Relaxed crystal structures

Na5PS4Br2 (Amm2), relaxed in r2SCAN+rVV10:
{"group": "Amm2", "cell": {"a": 8.373, "b": 10.33, "c": 6.821}, "sites": [["Na", "2a", 0, 0, 0], ["Na", "8f", 0.2688, 0.1939, 0.4718], ["P", "2b", 0.5, 0, -0.0249], ["S", "4c", 0.3027, 0, 0.1542], ["S", "4e", 0.5, 0.1587, 0.7934], ["Br", "4d", 0, 0.1977, 0.7223]]}

Na3PS4 (Pmn21), relaxed in r2SCAN+rVV10:
{"group": "Pmn2_1", "cell": {"a": 8.379, "b": 7.233, "c": 6.691}, "sites": [["Na", "4b", 0.2396, 0.3081, 0.98], ["Na", "2a", 0, 0.1487, 0.4638], ["P", "2a", 0, 0.8091, -0.0189], ["S", "4b", 0.2009, 0.6744, 0.8834], ["S", "2a", 0, 0.074, 0.8734], ["S", "2a", 0, 0.8095, 0.2861]]}

Na2Li2SeS (P-6m2), relaxed in r2SCAN+rVV10:
{"group": "P-6m2", "cell": {"a": 4.205, "c": 7.243}, "sites": [["Na", "2g", 0, 0, 0.243], ["Li", "1c", "1/3", "2/3", 0], ["Li", "1f", "2/3", "1/3", 0.5], ["Se", "1d", "1/3", "2/3", 0.5], ["S", "1e", "2/3", "1/3", 0]]}

Na5PS4Cl2 (Amm2), relaxed in r2SCAN+rVV10:
{"group": "Amm2", "cell": {"a": 8.063, "b": 10.46, "c": 6.654}, "sites": [["Na", "2a", 0, 0, 0], ["Na", "8f", 0.2572, 0.1957, 0.5101], ["P", "2b", 0.5, 0, 0.0173], ["S", "4c", 0.2945, 0, 0.1997], ["S", "4e", 0.5, 0.157, 0.8323], ["Cl", "4d", 0, 0.2009, 0.7654]]}

Na5PS4I2 (Amm2), relaxed in r2SCAN+rVV10:
{"group": "Amm2", "cell": {"a": 8.745, "b": 10.329, "c": 7.106}, "sites": [["Na", "2a", 0, 0, 0], ["Na", "8f", 0.2838, 0.1946, 0.4265], ["P", "2b", 0.5, 0, -0.0737], ["S", "4c", 0.3114, 0, 0.0987], ["S", "4e", 0.5, 0.1584, 0.7493], ["I", "4d", 0, 0.1923, 0.6748]]}

NaSH (P63mc), relaxed in r2SCAN+rVV10:
{"group": "P6_3mc", "cell": {"a": 4.685, "c": 6.854}, "sites": [["Na", "2b", "1/3", "2/3", 0], ["S", "2b", "1/3", "2/3", 0.4173], ["H", "2b", "1/3", "2/3", 0.6134]]}

NaSH (Cmc21), relaxed in r2SCAN+rVV10:
{"group": "Cmc2_1", "cell": {"a": 5.67, "b": 6.072, "c": 5.873}, "sites": [["Na", "4a", 0, 0.3005, 0], ["S", "4a", 0, 0.2284, 0.497], ["H", "4a", 0, 0.0719, 0.6607]]}

Na3AsS3 (P213), relaxed in r2SCAN+rVV10:
{"group": "P2_13", "cell": {"a": 8.462}, "sites": [["As", "4a", 0.2788, 0.2788, 0.2788], ["Na", "4a", 0.5695, 0.5695, 0.5695], ["Na", "4a", 0.8302, 0.8302, 0.8302], ["Na", "4a", 0.0618, 0.0618, 0.0618], ["S", "12b", 0.0244, 0.2511, 0.3566]]}

Na5PS4Br2 (Amm2), relaxed in PBEsol:
{"group": "Amm2", "cell": {"a": 8.4, "b": 10.342, "c": 6.873}, "sites": [["Na", "2a", 0, 0, 0], ["Na", "8f", 0.2695, 0.1952, 0.4794], ["P", "2b", 0.5, 0, -0.0188], ["S", "4c", 0.3027, 0, 0.1584], ["S", "4e", 0.5, 0.159, 0.8005], ["Br", "4d", 0, 0.2027, 0.7293]]}

Na2GeS3 (Cmc21), relaxed in PBEsol:
{"group": "Cmc2_1", "cell": {"a": 13.145, "b": 7.769, "c": 5.819}, "sites": [["Na", "8b", 0.164, 0.3446, 0.03], ["Ge", "4a", 0, 0.1619, 0.5861], ["S", "8b", 0.1415, 0.2974, 0.5165], ["S", "4a", 0, 0.118, 0.9756]]}

KNa2PS4 (Pmn21), relaxed in r2SCAN+rVV10:
{"group": "Pmn2_1", "cell": {"a": 10.382, "b": 5.875, "c": 6.294}, "sites": [["Na", "4b", 0.2507, 0.2458, 0.975], ["K", "2a", 0, 0.2453, 0.5417], ["P", "2a", 0, 0.8364, 0.0516], ["S", "4b", 0.1693, 0.728, 0.9126], ["S", "2a", 0, 0.1841, 1.0429], ["S", "2a", 0, 0.7388, 0.3641]]}

CsNa2PS4 (Pmn21), relaxed in r2SCAN+rVV10:
{"group": "Pmn2_1", "cell": {"a": 10.152, "b": 5.933, "c": 6.826}, "sites": [["Na", "4b", 0.2524, 0.2782, 0.99], ["Cs", "2a", 0, 0.202, 0.5748], ["P", "2a", 0, 0.8287, 0.0414], ["S", "4b", 0.1693, 0.7391, 0.8936], ["S", "2a", 0, 0.1698, 0.0759], ["S", "2a", 0, 0.686, 0.3148]]}

Na5SbS4Br2 (Amm2), relaxed in PBEsol:
{"group": "Amm2", "cell": {"a": 8.371, "b": 11.136, "c": 6.922}, "sites": [["Na", "2a", 0, 0, 0], ["Na", "8f", 0.2631, 0.1917, 0.4855], ["Sb", "2b", 0.5, 0, 0.0072], ["S", "4c", 0.2756, 0, 0.2099], ["S", "4e", 0.5, 0.1697, 0.804], ["Br", "4d", 0, 0.1935, 0.7461]]}

Na5SbS4I2 (Amm2), relaxed in r2SCAN+rVV10:
{"group": "Amm2", "cell": {"a": 8.705, "b": 11.16, "c": 7.097}, "sites": [["Na", "2a", 0, 0, 0], ["Na", "8f", 0.279, 0.1883, 0.4285], ["Sb", "2b", 0.5, 0, -0.049], ["S", "4c", 0.2879, 0, 0.1539], ["S", "4e", 0.5, 0.1683, 0.751], ["I", "4d", 0, 0.1831, 0.6869]]}

Na3SBr (R3c), relaxed in PBEsol:
{"group": "R3c", "cell": {"a": 7.202, "c": 18.102}, "sites": [["S", "6a", 0, 0, 0], ["Br", "6a", 0, 0, 0.2741], ["Na", "18b", 0.0745, 0.3568, 0.0703]]}

Na2MgSiS4 (Pc), relaxed in PBEsol:
{"group": "Pn", "cell": {"a": 8.956, "b": 6.596, "c": 6.357, "beta": 89.95}, "sites": [["Si", "2a", 0.13, 0.813, 0], ["Mg", "2a", 0.8773, 0.6927, 0.4928], ["Na", "2a", 0.1263, 0.1788, 0.47], ["Na", "2a", 0.8856, 0.3044, 0.9773], ["S", "2a", 0.1137, 0.7816, 0.3332], ["S", "2a", 0.9255, 0.7031, 0.8728], ["S", "2a", 0.1497, 0.1245, 0.9106], ["S", "2a", 0.8302, 0.3357, 0.4018]]}

Na2CaSiS4 (Pc), relaxed in r2SCAN+rVV10:
{"group": "Pn", "cell": {"a": 10.688, "b": 5.718, "c": 5.727, "beta": 89.82}, "sites": [["Si", "2a", 0.13, 0.8501, 0], ["Ca", "2a", 0.8795, 0.7567, 0.3907], ["Na", "2a", 0.1289, 0.2797, 0.4324], ["Na", "2a", 0.8803, 0.2434, 0.8899], ["S", "2a", 0.1306, 0.783, 0.3639], ["S", "2a", 0.9462, 0.7346, 0.8842], ["S", "2a", 0.1293, 0.2157, 0.9377], ["S", "2a", 0.814, 0.2616, 0.3797]]}

Na2MgGeS4 (Pc), relaxed in r2SCAN+rVV10:
{"group": "Pn", "cell": {"a": 9.984, "b": 5.868, "c": 5.919, "beta": 89.94}, "sites": [["Ge", "2a", 0.129, 0.8265, 0], ["Mg", "2a", 0.8794, 0.7051, 0.4636], ["Na", "2a", 0.1304, 0.2473, 0.4448], ["Na", "2a", 0.879, 0.2497, 0.9204], ["S", "2a", 0.113, 0.7584, 0.3675], ["S", "2a", 0.9251, 0.731, 0.8765], ["S", "2a", 0.1449, 0.1978, 0.9371], ["S", "2a", 0.8317, 0.2934, 0.3926]]}
